Relaxed point defects in Cd5Te4Se (I-4)

Each is one defect in a periodic cell, named by the atoms that it adds and removes. Nearby atoms may have rearranged, and its site needn't be the most stable one. Unless it was free, the lattice is the bulk crystal's, which may come from another functional.

One Se vacancy (Cd30Se5Te24), relaxed in r2SCAN+rVV10:
59
Lattice="0 -10.1711 0 10.1711 0 0 0 0 19.2917" pbc="T T T"
Cd 0.77 -8.638 0.944
Cd 5.026 -0.018 1.508
Cd 3.142 -4.148 1.599
Cd 7.017 -6.19 1.677
Cd 8.937 -2.468 1.854
Te 2.852 -9.144 2.99
Te 9.262 -7.289 3.002
Se 5.081 -5.114 3.161
Te 1.073 -3.066 3.237
Te 7.059 -1 3.234
Cd 4.023 -7.105 4.596
Cd 0.019 -5.237 4.737
Cd 6.014 -3.171 4.743
Cd 8.258 -9.147 4.87
Cd 1.969 -0.893 4.861
Te 6.069 -8.108 6.331
Te 2.076 -6.159 6.421
Te 8.13 -4.128 6.358
Te 4.03 -2.059 6.416
Se 10.164 -0.009 6.417
Cd 9.204 -2.008 7.914
Cd 5.098 -10.157 8.028
Cd 0.96 -8.242 7.981
Cd 7.007 -6.082 8.089
Cd 3.108 -4.126 8.125
Se 5.087 -5.077 9.647
Te 7.168 -1.035 9.635
Te 3.039 -9.129 9.678
Te 9.12 -7.149 9.65
Te 1.032 -2.999 9.667
Cd 4.114 -7.007 11.223
Cd 6.059 -3.125 11.195
Cd 10.164 -5.079 11.274
Cd 8.216 -9.21 11.374
Cd 1.989 -0.955 11.402
Se 0.012 -10.153 12.899
Te 6.113 -8.099 12.918
Te 2.079 -6.021 12.929
Te 8.113 -4.048 12.918
Te 4.117 -2.015 12.943
Cd 1.01 -8.176 14.408
Cd 9.191 -1.94 14.451
Cd 5.163 -10.148 14.63
Cd 7.062 -6.056 14.631
Cd 3.095 -4.004 14.678
Te 9.184 -7.174 16.147
Se 5.1 -5.026 16.118
Te 3.001 -9.16 16.162
Te 1.036 -2.795 16.242
Te 7.302 -0.876 16.269
Cd 4.211 -7.053 17.603
Cd 0.106 -5.044 17.635
Cd 5.966 -2.974 17.597
Cd 8.835 -9.29 18.104
Cd 1.474 -0.541 18.093
Te 6.294 -8.242 19.196
Te 8.024 -4.161 19.203
Te 3.823 -1.992 19.203
Te 2.081 -6.215 19.283
